Relaxed point defects in Al3Ga2Cu5O10 (C2/m)

Each is one defect in a periodic cell, named by the atoms that it adds and removes. Nearby atoms may have rearranged, and its site needn't be the most stable one. Unless it was free, the lattice is the bulk crystal's, which may come from another functional.

One O vacancy (Al12Cu20Ga8O39, charge +2), loosely relaxed in r2SCAN:
79
Lattice="10.0322 0 0.0016 -4.1796 -7.2326 5.6739 4.1796 -7.2326 -5.6739" pbc="T T T"
Al 9.185 -7.232 -5.659
O 10.803 -7.233 -4.675
Cu 5.935 -7.231 -2.89
Cu 10.866 -10.194 -2.825
Cu 5.876 -10.072 -2.841
Cu 3.416 -8.619 -2.849
Cu 8.27 -8.646 -2.839
Cu 10.867 -7.231 -2.832
Cu 3.423 -5.853 -2.849
Cu 8.274 -5.82 -2.838
Cu 5.876 -4.402 -2.841
Cu 10.871 -4.27 -2.826
O 5.753 -13.017 -0.972
O 3.401 -11.463 -1.004
O 8.4 -11.542 -0.968
O 0.876 -10.209 -0.97
O 5.899 -10.169 -0.983
O 3.306 -8.667 -0.994
O 8.308 -8.677 -0.981
O 0.887 -7.232 -0.995
O 5.916 -7.231 -0.962
O 3.306 -5.797 -0.996
O 8.306 -5.789 -0.979
O 0.876 -4.257 -0.971
O 5.899 -4.297 -0.982
O 3.399 -2.998 -1.003
O 8.399 -2.925 -0.967
O 5.753 -1.446 -0.972
O 0.82 -13.096 -0.911
O 0.821 -1.366 -0.912
Ga 2.568 -12.895 -0.09
Ga 2.566 -1.568 -0.084
Ga 7.478 -12.989 0.004
Al -0.002 -11.577 0.016
Al 5.029 -11.545 0.001
Al 2.519 -10.088 -0.003
Al 7.531 -10.116 0.007
Ga 0.004 -8.695 -0.002
Ga 5.032 -8.685 0.007
Al 2.512 -7.232 -0.009
Al 7.527 -7.233 0.023
Ga 0.003 -5.771 -0.002
Ga 5.031 -5.78 0.01
Al 2.518 -4.376 -0.004
Al 7.531 -4.351 0.008
Al -0.003 -2.89 0.019
Al 5.028 -2.92 -0.001
Ga 7.478 -1.478 0.005
O 9.274 -13.065 0.969
O 4.199 -13.023 0.982
O 1.653 -11.552 0.978
O 6.654 -11.514 0.987
O 4.151 -10.18 0.983
O 9.173 -10.194 0.977
O 1.728 -8.681 0.978
O 6.755 -8.687 1.005
O 4.126 -7.233 0.981
O 9.157 -7.235 1.001
O 1.728 -5.785 0.978
O 6.755 -5.782 1.008
O 4.149 -4.286 0.982
O 9.172 -4.273 0.976
O 6.652 -2.953 0.987
O 1.652 -2.917 0.977
O 4.199 -1.443 0.983
O 9.27 -1.402 0.968
Cu -0.823 -10.171 2.821
Cu 4.198 -10.138 2.843
Cu 1.647 -8.667 2.838
Cu 4.118 -7.229 2.808
Cu 1.653 -5.794 2.838
Cu -0.831 -4.296 2.82
Cu 4.187 -4.323 2.843
Cu 6.713 -8.656 2.866
Cu -0.875 -7.233 2.855
Cu 6.734 -5.829 2.866
O 4.125 -7.232 4.644
O -0.861 -7.231 4.743
Al 5.681 -7.233 5.542

One Ga vacancy (Al12Cu20Ga7O40, charge -3), relaxed in r2SCAN:
79
Lattice="10.0322 0 0.0016 -4.1796 -7.2326 5.6739 4.1796 -7.2326 -5.6739" pbc="T T T"
O 5.811 -7.243 -4.684
O 10.819 -7.242 -4.692
Cu 5.862 -10.164 -2.826
Cu 10.885 -10.174 -2.831
Cu 3.349 -8.682 -2.845
Cu 8.355 -8.676 -2.823
Cu 5.859 -7.234 -2.83
Cu 10.887 -7.219 -2.835
Cu 3.352 -5.789 -2.835
Cu 8.358 -5.79 -2.842
Cu 5.851 -4.301 -2.836
Cu 10.867 -4.311 -2.835
O 0.984 -7.098 -1.052
O 0.78 -13.057 -0.978
O 5.805 -13.035 -0.976
O 3.403 -11.534 -0.978
O 8.386 -11.534 -0.992
O 0.956 -10.329 -1.04
O 5.876 -10.201 -0.971
O 3.318 -8.677 -0.999
O 8.148 -8.673 -1.034
O 5.888 -7.214 -0.984
O 3.323 -5.759 -0.973
O 8.29 -5.769 -0.995
O 0.868 -4.266 -0.972
O 5.886 -4.261 -0.979
O 3.378 -2.939 -0.973
O 8.387 -2.945 -0.982
O 0.783 -1.452 -0.972
O 5.79 -1.444 -0.985
Ga 2.497 -12.98 -0.021
Ga 7.54 -12.979 0.02
Al 5.019 -11.57 -0.001
Al 0.002 -11.473 -0.002
Al 2.429 -10.07 -0.006
Al 7.611 -10.068 0.002
Ga 5.018 -8.701 0
Al 2.445 -7.282 0.006
Al 7.588 -7.28 -0.008
Ga 0.002 -5.895 0
Ga 5.018 -5.774 0
Al 2.5 -4.36 -0.008
Al 7.534 -4.36 0.007
Al 0.002 -2.914 -0.002
Al 5.019 -2.887 -0.001
Ga 2.514 -1.465 0.006
Ga 7.522 -1.465 -0.006
O 9.257 -13.061 0.978
O 4.232 -13.037 0.974
O 1.65 -11.536 0.989
O 6.633 -11.535 0.976
O 9.081 -10.331 1.039
O 4.161 -10.203 0.97
O 1.889 -8.678 1.031
O 6.72 -8.68 0.996
O 4.147 -7.216 0.983
O 1.746 -5.771 0.995
O 6.713 -5.762 0.973
O 4.149 -4.262 0.976
O 9.168 -4.268 0.969
O 1.648 -2.946 0.982
O 6.659 -2.941 0.973
O 9.254 -1.454 0.969
O 4.248 -1.445 0.982
O 9.05 -7.101 1.052
Cu -0.848 -10.172 2.83
Cu 4.175 -10.162 2.826
Cu 1.684 -8.683 2.82
Cu 6.689 -8.682 2.843
Cu -0.852 -7.22 2.835
Cu 4.175 -7.234 2.829
Cu 1.679 -5.788 2.842
Cu 6.684 -5.786 2.835
Cu -0.833 -4.311 2.833
Cu 4.186 -4.302 2.834
O -0.781 -7.241 4.69
O 4.225 -7.242 4.683
Al -4.177 -7.229 5.672
Al 0.84 -7.233 5.673

One Ga vacancy (Al12Cu20Ga7O40, charge -2, atomic moments summing to 1.1 μB), relaxed in r2SCAN:
79
Lattice="10.0322 0 0.0016 -4.1796 -7.2326 5.6739 4.1796 -7.2326 -5.6739" pbc="T T T"
O 5.812 -7.241 -4.682
O 10.819 -7.242 -4.688
Cu 5.859 -10.166 -2.827
Cu 10.891 -10.188 -2.83
Cu 3.351 -8.684 -2.844
Cu 8.353 -8.676 -2.823
Cu 5.859 -7.232 -2.83
Cu 10.896 -7.21 -2.835
Cu 3.349 -5.79 -2.835
Cu 8.354 -5.791 -2.842
Cu 5.855 -4.298 -2.837
Cu 10.867 -4.31 -2.835
O 0.98 -7.104 -1.055
O 0.779 -13.057 -0.979
O 5.804 -13.035 -0.977
O 3.402 -11.536 -0.98
O 8.387 -11.533 -0.993
O 0.956 -10.33 -1.044
O 5.877 -10.201 -0.973
O 3.314 -8.677 -0.999
O 8.151 -8.675 -1.038
O 5.888 -7.215 -0.986
O 3.321 -5.76 -0.976
O 8.293 -5.772 -0.997
O 0.868 -4.268 -0.974
O 5.886 -4.263 -0.981
O 3.377 -2.94 -0.978
O 8.387 -2.946 -0.984
O 0.784 -1.452 -0.975
O 5.789 -1.445 -0.987
Al 0.002 -14.462 -0.001
Ga 2.497 -12.98 -0.018
Ga 7.54 -12.98 0.016
Al 5.019 -11.568 0
Al 0.001 -11.475 -0.002
Al 2.431 -10.07 -0.004
Al 7.608 -10.07 0.001
Ga 5.018 -8.701 -0.001
Al 2.447 -7.28 0.008
Al 7.588 -7.28 -0.009
Ga 0.003 -5.892 -0.001
Ga 5.018 -5.776 0
Al 2.5 -4.36 -0.006
Al 7.535 -4.36 0.005
Al 0.002 -2.912 -0.002
Al 5.018 -2.889 -0.001
Ga 2.512 -1.465 0.006
Ga 7.525 -1.465 -0.007
O 9.256 -13.058 0.98
O 4.232 -13.036 0.978
O 1.648 -11.532 0.991
O 6.635 -11.536 0.979
O 9.084 -10.324 1.041
O 4.161 -10.202 0.972
O 1.886 -8.676 1.035
O 6.723 -8.679 0.996
O 4.146 -7.215 0.985
O 1.745 -5.772 0.995
O 6.714 -5.76 0.975
O 4.15 -4.262 0.977
O 9.169 -4.269 0.972
O 1.65 -2.946 0.983
O 6.659 -2.939 0.977
O 9.253 -1.454 0.972
O 4.248 -1.444 0.984
O 9.053 -7.099 1.055
Cu -0.856 -10.189 2.829
Cu 4.176 -10.165 2.826
Cu 1.689 -8.682 2.82
Cu 6.687 -8.68 2.841
Cu -0.861 -7.21 2.834
Cu 4.178 -7.233 2.829
Cu 1.678 -5.788 2.841
Cu 6.686 -5.789 2.835
Cu -0.832 -4.31 2.834
Cu 4.185 -4.302 2.834
O -0.782 -7.243 4.686
O 4.224 -7.241 4.681
Al 0.839 -7.231 5.673

One Al vacancy (Al11Cu20Ga8O40, charge -3), relaxed in r2SCAN:
79
Lattice="10.0322 0 0.0016 -4.1796 -7.2326 5.6739 4.1796 -7.2326 -5.6739" pbc="T T T"
O 5.811 -7.266 -4.673
O 10.8 -7.243 -4.69
O 13.336 -6.016 -4.609
Cu 8.352 -5.78 -2.859
Cu 5.854 -10.157 -2.829
Cu 10.903 -10.129 -2.847
Cu 3.354 -8.681 -2.836
Cu 8.358 -8.673 -2.844
Cu 5.85 -7.232 -2.838
Cu 10.868 -7.232 -2.836
Cu 3.32 -5.83 -2.825
Cu 5.891 -4.298 -2.839
Cu 10.862 -4.303 -2.832
O 1.006 -10.003 -1.062
O 5.801 -13.026 -0.968
O 3.406 -11.503 -0.998
O 8.185 -11.485 -1.048
O 5.856 -10.151 -0.973
O 3.329 -8.631 -0.972
O 8.29 -8.648 -0.998
O 0.886 -7.208 -0.982
O 5.904 -7.202 -0.993
O 3.288 -5.77 -0.965
O 8.302 -5.776 -0.994
O 0.871 -4.293 -0.97
O 5.875 -4.276 -0.979
O 3.379 -2.957 -0.968
O 8.385 -2.963 -0.985
O 0.782 -1.507 -0.977
O 5.8 -1.454 -0.977
Al 0.003 -14.427 -0.003
Al 5.018 -14.444 -0.001
Ga 2.406 -12.939 -0.015
Ga 7.631 -12.936 0.011
Al 5.018 -11.576 -0.002
Al 2.476 -10.14 -0.003
Al 7.557 -10.14 0
Ga 0.001 -8.826 -0.002
Ga 5.017 -8.689 -0.001
Al 2.497 -7.237 0
Al 7.536 -7.237 -0.002
Ga 0.001 -5.791 -0.002
Ga 5.017 -5.762 -0.001
Al 2.512 -4.341 0.01
Al 7.524 -4.341 -0.012
Al 0.001 -2.901 -0.002
Al 5.018 -2.883 -0.001
Ga 2.504 -1.444 -0.016
Ga 7.534 -1.445 0.014
O 4.235 -13.027 0.964
O 1.852 -11.489 1.045
O 6.63 -11.505 0.996
O 4.177 -10.154 0.97
O 1.746 -8.65 0.995
O 6.706 -8.633 0.97
O 4.129 -7.204 0.991
O 9.149 -7.21 0.978
O 1.733 -5.777 0.992
O 6.746 -5.771 0.963
O 4.161 -4.278 0.976
O 9.165 -4.295 0.968
O 1.65 -2.964 0.981
O 6.656 -2.958 0.965
O 4.237 -1.455 0.974
O 9.255 -1.508 0.975
O 9.027 -10.005 1.06
Cu 4.18 -10.157 2.827
Cu -0.868 -10.128 2.845
Cu 1.678 -8.671 2.841
Cu 6.683 -8.678 2.834
Cu -0.832 -7.233 2.833
Cu 4.186 -7.234 2.836
Cu 6.715 -5.83 2.821
Cu -0.827 -4.302 2.83
Cu 4.145 -4.294 2.836
Cu 1.682 -5.78 2.855
O -3.3 -6.015 4.604
O 4.225 -7.264 4.671
O -0.762 -7.242 4.687

One Al vacancy (Al11Cu20Ga8O40, charge -2, atomic moments summing to 1.1 μB), relaxed in r2SCAN:
79
Lattice="10.0322 0 0.0016 -4.1796 -7.2326 5.6739 4.1796 -7.2326 -5.6739" pbc="T T T"
O 5.809 -7.262 -4.671
O 10.802 -7.243 -4.687
O 13.339 -6.008 -4.606
Cu 8.352 -5.782 -2.858
Cu 5.854 -10.157 -2.83
Cu 10.912 -10.118 -2.847
Cu 3.353 -8.681 -2.837
Cu 8.355 -8.673 -2.843
Cu 5.853 -7.232 -2.839
Cu 10.867 -7.231 -2.836
Cu 3.31 -5.847 -2.826
Cu 5.902 -4.294 -2.839
Cu 10.859 -4.301 -2.833
O 8.187 -11.485 -1.052
O 1.002 -10.01 -1.064
O 5.802 -13.027 -0.97
O 3.403 -11.504 -0.998
O 5.856 -10.153 -0.976
O 8.293 -8.651 -0.999
O 3.327 -8.633 -0.976
O 0.885 -7.21 -0.985
O 5.903 -7.205 -0.996
O 3.288 -5.771 -0.971
O 8.301 -5.777 -0.995
O 0.871 -4.293 -0.973
O 5.874 -4.277 -0.981
O 3.378 -2.957 -0.972
O 8.383 -2.962 -0.986
O 0.782 -1.505 -0.978
O 5.8 -1.453 -0.979
Al 0.002 -14.426 -0.003
Al 5.018 -14.443 -0.002
Ga 2.408 -12.939 -0.013
Ga 7.628 -12.937 0.009
Al 5.018 -11.577 -0.002
Al 2.477 -10.14 -0.002
Al 7.556 -10.14 0
Ga 0.002 -8.823 -0.001
Ga 5.017 -8.69 -0.001
Al 2.498 -7.238 0.002
Al 7.536 -7.237 -0.005
Ga 0.002 -5.79 -0.002
Ga 5.017 -5.764 -0.001
Al 2.51 -4.342 0.009
Al 7.525 -4.341 -0.011
Al 0.001 -2.901 -0.002
Al 5.018 -2.881 -0.002
Ga 2.503 -1.444 -0.013
Ga 7.533 -1.444 0.011
O 4.234 -13.027 0.967
O 1.847 -11.487 1.049
O 6.633 -11.505 0.996
O 4.177 -10.154 0.973
O 1.744 -8.651 0.996
O 6.706 -8.632 0.973
O 4.131 -7.205 0.993
O 9.15 -7.21 0.981
O 1.734 -5.778 0.992
O 6.746 -5.771 0.966
O 4.162 -4.277 0.978
O 9.165 -4.294 0.971
O 1.651 -2.963 0.983
O 6.657 -2.957 0.97
O 4.237 -1.453 0.978
O 9.254 -1.505 0.978
O 9.028 -10.002 1.064
Cu 4.181 -10.157 2.827
Cu -0.88 -10.115 2.846
Cu 1.678 -8.669 2.84
Cu 6.686 -8.679 2.835
Cu -0.833 -7.231 2.834
Cu 4.185 -7.233 2.836
Cu 6.726 -5.851 2.821
Cu -0.822 -4.304 2.831
Cu 4.137 -4.288 2.836
Cu 1.681 -5.782 2.854
O -3.3 -6.014 4.6
O 4.226 -7.262 4.669
O -0.764 -7.244 4.685

One interstitial O atom (Al12Cu20Ga8O41, charge -2), loosely relaxed in r2SCAN:
81
Lattice="10.0322 0 0.0016 -4.1796 -7.2326 5.6739 4.1796 -7.2326 -5.6739" pbc="T T T"
Al 9.173 -7.226 -5.659
Al 4.176 -7.248 -5.643
O 10.824 -7.202 -4.769
O 5.793 -7.24 -4.674
Cu 10.889 -7.192 -2.917
Cu 3.283 -5.785 -2.903
Cu 10.893 -4.331 -2.912
Cu 5.858 -10.205 -2.847
Cu 10.823 -10.178 -2.828
Cu 3.353 -8.741 -2.83
Cu 8.381 -8.734 -2.834
Cu 5.869 -7.23 -2.836
Cu 8.312 -5.788 -2.821
Cu 5.87 -4.306 -2.836
O 0.884 -7.247 -1.054
O 0.78 -13.02 -0.973
O 5.564 -13.017 -0.97
O 3.337 -11.501 -0.964
O 8.497 -11.32 -0.95
O 0.884 -10.166 -0.958
O 5.874 -10.175 -0.986
O 3.278 -8.689 -0.994
O 8.302 -8.639 -0.969
O 5.917 -7.221 -0.997
O 3.294 -5.788 -1.027
O 8.3 -5.785 -0.978
O 0.871 -4.272 -1.038
O 5.901 -4.287 -0.987
O 8.395 -2.977 -0.968
O 3.371 -2.942 -0.989
O 0.807 -1.468 -0.961
O 5.788 -1.45 -0.986
Ga 7.513 -12.997 -0.535
Ga 10.037 -5.769 -0.053
Ga 2.491 -13 -0.008
Al -0.01 -11.561 0.032
Al 4.996 -11.582 0.023
Al 2.5 -10.114 0.001
Al 7.531 -10.111 0.026
Ga 5.019 -8.704 -0.03
Ga 10.031 -8.687 -0.013
Al 2.509 -7.23 -0.032
Al 7.526 -7.227 0.006
Ga 5.009 -5.769 0.005
Al 2.513 -4.354 -0.028
Al 7.531 -4.345 0.001
Al 5.02 -2.885 -0.025
Al 10.036 -2.903 -0.013
Ga 2.503 -1.474 0.004
Ga 7.528 -1.47 0.037
O 9.223 -13.021 0.916
O 6.661 -11.534 0.902
O 4.147 -7.267 0.92
O 1.689 -5.794 0.892
O 4.169 -4.256 0.911
O 4.176 -13.022 1.021
O 1.63 -11.507 0.988
O 4.14 -10.182 0.971
O 9.184 -10.129 1.025
O 1.729 -8.655 0.965
O 6.742 -8.673 0.973
O 9.152 -7.218 0.97
O 6.743 -5.786 0.98
O 9.173 -4.297 0.958
O 1.648 -2.981 0.963
O 6.661 -2.956 0.97
O 9.282 -1.497 1.017
O 4.232 -1.445 0.97
Cu 4.196 -10.082 2.84
Cu 1.679 -8.651 2.83
Cu 6.623 -8.663 2.843
Cu 4.275 -7.428 2.807
Cu -0.8 -7.167 2.833
Cu 1.439 -5.786 2.791
Cu 6.684 -5.787 2.844
Cu -0.799 -4.364 2.833
Cu 4.284 -4.104 2.811
Cu -0.839 -10.099 2.852
O 3.343 -5.761 3.182
O 4.334 -7.431 4.704
O -0.828 -7.247 4.699

One interstitial O atom (Al12Cu20Ga8O41, charge -1, atomic moments summing to 1 μB), loosely relaxed in r2SCAN:
81
Lattice="10.0322 0 0.0016 -4.1796 -7.2326 5.6739 4.1796 -7.2326 -5.6739" pbc="T T T"
Al 4.179 -7.247 -5.646
O 10.829 -7.201 -4.764
O 5.795 -7.237 -4.678
Cu 10.891 -7.176 -2.911
Cu 3.282 -5.786 -2.9
Cu 10.893 -4.335 -2.906
Cu 5.833 -10.165 -2.847
Cu 10.857 -10.177 -2.83
Cu 3.359 -8.727 -2.831
Cu 8.362 -8.695 -2.835
Cu 5.86 -7.228 -2.836
Cu 8.317 -5.791 -2.829
Cu 5.854 -4.309 -2.836
O 0.88 -7.243 -1.05
O 0.776 -13.019 -0.98
O 5.62 -13.008 -0.982
O 3.346 -11.501 -0.965
O 8.466 -11.336 -0.962
O 0.874 -10.171 -0.97
O 5.872 -10.17 -0.987
O 3.275 -8.688 -0.992
O 8.296 -8.643 -0.973
O 5.91 -7.221 -0.995
O 3.293 -5.788 -1.02
O 8.296 -5.785 -0.983
O 0.865 -4.27 -1.037
O 5.891 -4.286 -0.984
O 8.387 -2.973 -0.971
O 3.368 -2.94 -0.994
O 0.802 -1.462 -0.972
O 5.79 -1.452 -0.988
Ga 7.527 -13.007 -0.467
Ga 10.033 -5.766 -0.05
Al 5.002 -14.455 0.007
Ga 2.493 -12.998 -0.009
Al -0.012 -11.563 0.026
Al 5.003 -11.58 0.021
Al 2.498 -10.116 0
Al 7.522 -10.107 0.031
Ga 5.012 -8.702 -0.037
Ga 10.028 -8.684 -0.015
Al 2.503 -7.229 -0.029
Al 7.521 -7.223 0.005
Ga 5.004 -5.768 0.005
Al 2.504 -4.348 -0.033
Al 7.525 -4.349 0.001
Al 5.013 -2.884 -0.029
Al 10.034 -2.903 -0.013
Ga 2.505 -1.468 0.001
Ga 7.522 -1.477 0.047
O 9.213 -13.021 0.91
O 6.661 -11.529 0.911
O 4.141 -7.27 0.937
O 1.691 -5.787 0.899
O 4.153 -4.25 0.926
O 4.188 -13.021 1.009
O 1.628 -11.507 0.985
O 4.141 -10.18 0.979
O 9.178 -10.137 1.011
O 1.723 -8.66 0.968
O 6.735 -8.667 0.982
O 9.149 -7.219 0.973
O 6.737 -5.785 0.983
O 9.167 -4.294 0.961
O 1.644 -2.97 0.964
O 6.65 -2.962 0.981
O 9.277 -1.491 1.013
O 4.234 -1.443 0.975
Cu -0.836 -10.114 2.843
Cu 4.181 -10.14 2.841
Cu 1.654 -8.683 2.828
Cu 6.672 -8.678 2.843
Cu 4.275 -7.462 2.819
Cu -0.802 -7.181 2.83
Cu 1.493 -5.759 2.789
Cu 6.72 -5.785 2.843
Cu -0.797 -4.348 2.833
Cu 4.236 -4.098 2.819
O 3.453 -5.801 3.144
O 4.322 -7.432 4.7
O -0.814 -7.241 4.692

One interstitial Ga atom (Al12Cu20Ga9O40, charge +3), loosely relaxed in r2SCAN:
81
Lattice="10.0322 0 0.0016 -4.1796 -7.2326 5.6739 4.1796 -7.2326 -5.6739" pbc="T T T"
Al 4.191 -7.233 -5.667
Al 9.19 -7.233 -5.659
O 5.804 -7.234 -4.691
O 10.819 -7.23 -4.691
Cu 5.841 -7.239 -2.853
Cu 3.329 -5.783 -2.857
Cu 5.85 -4.292 -2.852
Cu 10.864 -4.342 -2.851
Cu 5.852 -10.169 -2.85
Cu 10.924 -10.088 -2.832
Cu 3.362 -8.679 -2.844
Cu 8.355 -8.593 -2.83
Cu 10.85 -7.208 -2.847
Cu 8.324 -5.786 -2.841
O 0.777 -13.016 -0.998
O 5.771 -13.022 -0.968
O 3.377 -11.507 -0.983
O 8.411 -11.485 -0.964
O 0.874 -10.16 -0.984
O 5.897 -10.206 -0.994
O 3.309 -8.676 -0.985
O 8.302 -8.666 -0.975
O 5.891 -7.265 -1.004
O 0.864 -7.209 -0.997
O 3.281 -5.785 -0.982
O 8.264 -5.787 -0.986
O 0.846 -4.301 -0.991
O 5.873 -4.252 -0.99
O 8.385 -2.958 -0.975
O 3.394 -2.948 -0.977
O 0.788 -1.46 -0.989
O 5.807 -1.428 -0.99
Ga 5.062 -5.769 -0.152
Al 2.48 -7.273 -0.09
Ga 9.975 -5.767 -0.053
Al 2.475 -4.301 -0.102
Ga 2.504 -13 -0.009
Ga 7.527 -13.002 0.002
Al 0.014 -11.573 0.013
Al 5.012 -11.58 0.017
Al 2.506 -10.126 0.008
Al 7.526 -10.118 0.019
Ga 5.034 -8.742 -0.049
Ga 10.024 -8.697 0.011
Al 7.515 -7.236 0.01
Al 7.517 -4.339 0.009
Al 5.033 -2.851 -0.032
Al 10.022 -2.888 0.006
Ga 2.505 -1.457 0.011
Ga 7.525 -1.467 0.02
O 4.221 -13.021 0.986
O 9.248 -13.021 0.966
O 1.644 -11.511 0.973
O 6.66 -11.519 0.972
O 4.154 -10.168 0.984
O 9.169 -10.171 0.99
O 1.735 -8.657 0.973
O 6.722 -8.675 0.987
O 4.105 -7.187 1.013
O 9.144 -7.218 0.996
O 1.765 -5.79 1.01
O 6.702 -5.789 0.97
O 4.126 -4.331 1.008
O 9.165 -4.298 0.985
O 1.647 -2.972 0.967
O 6.643 -2.954 0.991
O 4.234 -1.458 0.988
O 9.257 -1.456 0.985
Ga 3.378 -5.767 2.237
Cu -0.813 -10.163 2.836
Cu 4.187 -10.228 2.842
Cu 1.68 -8.679 2.829
Cu 6.729 -8.735 2.84
Cu -0.881 -7.259 2.84
Cu 6.661 -5.784 2.826
Cu -0.873 -4.276 2.84
Cu 4.407 -7.685 2.888
Cu 1.196 -5.786 2.889
Cu 4.419 -3.862 2.901
O 4.245 -7.258 4.692
O -0.789 -7.238 4.679

One interstitial Ga atom (Al12Cu20Ga9O40, charge +2, atomic moments summing to 1 μB), loosely relaxed in r2SCAN:
81
Lattice="10.0322 0 0.0016 -4.1796 -7.2326 5.6739 4.1796 -7.2326 -5.6739" pbc="T T T"
Al 4.184 -7.235 -5.666
Al 9.189 -7.229 -5.661
O 5.8 -7.235 -4.691
O 10.818 -7.227 -4.694
Cu 5.852 -7.237 -2.851
Cu 10.859 -7.207 -2.851
Cu 3.323 -5.785 -2.86
Cu 5.854 -4.296 -2.851
Cu 10.865 -4.33 -2.85
Cu 5.853 -10.167 -2.846
Cu 10.932 -10.099 -2.836
Cu 3.357 -8.684 -2.845
Cu 8.354 -8.578 -2.834
Cu 8.324 -5.789 -2.836
O 0.775 -13.016 -0.99
O 5.755 -13.019 -0.96
O 3.37 -11.507 -0.982
O 8.413 -11.472 -0.955
O 0.874 -10.164 -0.983
O 5.891 -10.199 -0.989
O 3.298 -8.683 -0.99
O 8.302 -8.662 -0.977
O 5.9 -7.254 -1.004
O 0.867 -7.222 -1.002
O 3.284 -5.787 -0.994
O 8.278 -5.787 -0.981
O 0.85 -4.291 -0.992
O 5.883 -4.261 -0.992
O 8.387 -2.961 -0.976
O 3.384 -2.942 -0.983
O 0.789 -1.459 -0.986
O 5.803 -1.431 -0.987
Al 2.488 -7.262 -0.079
Ga 5.049 -5.768 -0.115
Al 2.486 -4.314 -0.083
Ga 2.5 -12.999 -0.008
Ga 7.525 -13 -0.021
Al 0.006 -11.57 0.012
Al 5.011 -11.581 0.016
Al 2.504 -10.123 0.006
Al 7.527 -10.119 0.017
Ga 5.027 -8.728 -0.046
Ga 10.026 -8.695 0.006
Al 7.517 -7.233 0.008
Ga 9.996 -5.768 -0.044
Al 7.519 -4.342 0.007
Al 5.027 -2.863 -0.033
Al 10.026 -2.89 0.003
Ga 2.504 -1.459 0.01
Ga 7.526 -1.464 0.016
O 4.211 -13.021 0.991
O 9.244 -13.02 0.965
O 1.64 -11.51 0.972
O 6.658 -11.52 0.971
O 4.15 -10.175 0.98
O 9.173 -10.163 0.992
O 1.735 -8.658 0.971
O 6.73 -8.678 0.983
O 4.121 -7.212 0.983
O 9.144 -7.222 0.993
O 1.746 -5.788 0.979
O 6.713 -5.788 0.971
O 4.136 -4.306 0.972
O 9.164 -4.294 0.982
O 1.648 -2.97 0.967
O 6.648 -2.952 0.983
O 4.234 -1.451 0.984
O 9.259 -1.463 0.987
Ga 3.378 -5.784 2.36
Cu 4.179 -10.242 2.839
Cu -0.819 -10.15 2.836
Cu 1.678 -8.67 2.829
Cu 6.747 -8.739 2.839
Cu -0.894 -7.267 2.838
Cu 6.662 -5.784 2.83
Cu -0.883 -4.268 2.838
Cu 4.441 -7.741 2.874
Cu 1.148 -5.779 2.874
Cu 4.43 -3.828 2.883
O 4.251 -7.272 4.7
O -0.795 -7.237 4.681

One interstitial Al atom (Al13Cu20Ga8O40, charge +3), loosely relaxed in r2SCAN:
81
Lattice="10.0322 0 0.0016 -4.1796 -7.2326 5.6739 4.1796 -7.2326 -5.6739" pbc="T T T"
Al 4.176 -7.244 -5.641
Al 9.191 -7.233 -5.648
O 5.816 -7.263 -4.674
O 10.806 -7.239 -4.65
Cu 6.028 -7.541 -2.88
Cu 2.977 -5.79 -2.891
Cu 6.027 -3.998 -2.879
Cu 5.83 -10.186 -2.813
Cu 10.868 -10.165 -2.812
Cu 3.345 -8.693 -2.806
Cu 8.392 -8.678 -2.811
Cu 10.823 -7.244 -2.811
Cu 8.374 -5.783 -2.805
Cu 10.829 -4.294 -2.812
Ga 5.006 -5.762 -1.681
O 5.791 -13.019 -0.96
O 3.38 -11.508 -0.957
O 0.864 -10.172 -0.961
O 5.884 -10.179 -0.957
O 8.304 -8.675 -0.957
O 5.922 -7.269 -1.013
O 0.876 -7.228 -0.97
O 3.242 -5.791 -1.004
O 0.859 -4.286 -0.959
O 5.905 -4.248 -0.999
O 8.389 -2.947 -0.952
O 0.777 -1.452 -0.965
O 5.798 -1.447 -0.957
O 0.796 -13.018 -0.911
O 8.382 -11.496 -0.926
O 3.309 -8.642 -0.949
O 8.271 -5.786 -0.948
O 3.395 -2.99 -0.948
Ga 7.503 -13.003 0.002
Al -0.002 -11.566 0.034
Al 5.013 -11.577 0.026
Al 2.512 -10.111 -0.004
Ga -0.002 -8.697 0.027
Ga 5.018 -8.711 0.016
Al 2.492 -7.237 0.022
Al 7.538 -7.238 0.018
Ga -0.001 -5.768 0.023
Al 2.49 -4.342 0.019
Al 7.541 -4.339 0.02
Al 0 -2.89 0.027
Al 5.017 -2.878 0.019
Ga 2.509 -1.475 -0.015
Ga 2.523 -12.999 0.054
Al 7.52 -10.115 0.051
Ga 7.519 -1.472 0.062
O 4.236 -13.022 1.017
O 9.224 -13.024 0.989
O 1.655 -11.486 0.99
O 6.646 -11.51 1.011
O 4.151 -10.167 1.008
O 9.166 -10.172 1.021
O 1.732 -8.667 1.007
O 6.723 -8.644 1.001
O 9.144 -7.225 1.018
O 1.757 -5.788 0.999
O 4.148 -4.285 1.048
O 9.163 -4.292 1.007
O 1.649 -2.96 1.004
O 6.637 -2.99 1.001
O 4.23 -1.461 1.007
O 9.253 -1.458 1.022
O 4.124 -7.236 1.061
O 6.751 -5.79 1.057
Al 5.027 -5.767 1.4
Cu -0.837 -10.155 2.868
Cu 4.223 -10.144 2.863
Cu 6.682 -8.68 2.861
Cu 1.648 -8.639 2.861
Cu 4.059 -7.446 2.932
Cu -0.815 -7.225 2.86
Cu 1.66 -5.784 2.86
Cu -0.818 -4.307 2.863
Cu 4.063 -4.103 2.934
Cu 6.945 -5.783 2.952
O 4.218 -7.253 4.736
O -0.783 -7.235 4.704
